Relaxed crystal structures

Pd8InSb2 (C2/m), relaxed in r2SCAN:
{"group": "C2/m", "cell": {"a": 14.855, "b": 4.115, "c": 6.425, "beta": 110.36}, "sites": [["Pd", "4i", 0.0882, 0, 0.459], ["Pd", "4i", 0.1744, 0, 0.9308], ["Pd", "4i", 0.3417, 0, 0.7701], ["Pd", "4i", 0.466, 0, 0.2519], ["In", "2a", 0, 0, 0], ["Sb", "4i", 0.3036, 0, 0.3306]]}

CaPdSb (Pnma), relaxed in r2SCAN:
{"group": "Pnma", "cell": {"a": 7.39, "b": 4.636, "c": 7.93}, "sites": [["Ca", "4c", 0.0053, 0.25, 0.2034], ["Pd", "4c", 0.3167, 0.25, 0.9201], ["Sb", "4c", 0.2001, 0.25, 0.5936]]}

Pd5PbSb (P4/mmm), relaxed in r2SCAN:
{"group": "P4/mmm", "cell": {"a": 4.084, "c": 7.495}, "sites": [["Pd", "1a", 0, 0, 0], ["Pd", "4i", 0, 0.5, 0.2752], ["Pb", "1c", 0.5, 0.5, 0], ["Sb", "1b", 0, 0, 0.5]]}

Pd4PbSb3 (Imm2), relaxed in r2SCAN:
{"group": "Imm2", "cell": {"a": 4.148, "b": 11.42, "c": 7.077}, "sites": [["Pd", "4d", 0, 0.1235, 0], ["Pd", "4d", 0, 0.3682, 0.0379], ["Pb", "2a", 0, 0, 0.3593], ["Sb", "2b", 0, 0.5, 0.3505], ["Sb", "4d", 0, 0.2626, 0.6831]]}

Pd4PbSb3 (P-6m2), relaxed in r2SCAN:
{"group": "P-6m2", "cell": {"a": 4.112, "c": 11.433}, "sites": [["Pd", "2g", 0, 0, 0.1307], ["Pd", "2g", 0, 0, 0.3771], ["Pb", "1c", "1/3", "2/3", 0], ["Sb", "2i", "2/3", "1/3", 0.2526], ["Sb", "1d", "1/3", "2/3", 0.5]]}
